Relaxed surfaces of Ba4InSbO8 (Cmmm)

Miller indices refer to the conventional cell with roughly a = 6.0 Å, b = 13.4 Å, c = 6.0 Å. A slab's termination, or an adsorbate's site, needn't be the most stable one. Unless it was free, the lattice is the bulk crystal's, which may come from another functional.

A (010) slab (8 Ba, 2 In, 16 O and 2 Sb atoms), relaxed in r2SCAN:
28
Lattice="5.9034 0 0 0 5.9185 0 0 0 26.6936" pbc="T T F"
O 0 0 7.915
O 2.952 2.959 8.028
Ba 2.952 0 8.1
Ba 0 2.959 8.091
In 0 0 10.016
O 1.542 1.557 10.02
O 4.361 1.557 10.02
Sb 2.952 2.959 10.016
O 1.542 4.361 10.02
O 4.361 4.361 10.02
Ba 2.952 0 11.975
Ba 0 2.959 11.963
O 2.952 2.959 12.042
O 0 0 12.148
O 2.952 0 14.546
Ba 0 0 14.718
O 0 2.959 14.651
Ba 2.952 2.959 14.731
In 2.952 0 16.678
O 1.409 1.557 16.673
O 4.494 1.557 16.673
Sb 0 2.959 16.677
O 1.409 4.361 16.673
O 4.494 4.361 16.673
Ba 0 0 18.594
Ba 2.952 2.959 18.602
O 0 2.959 18.666
O 2.952 0 18.778
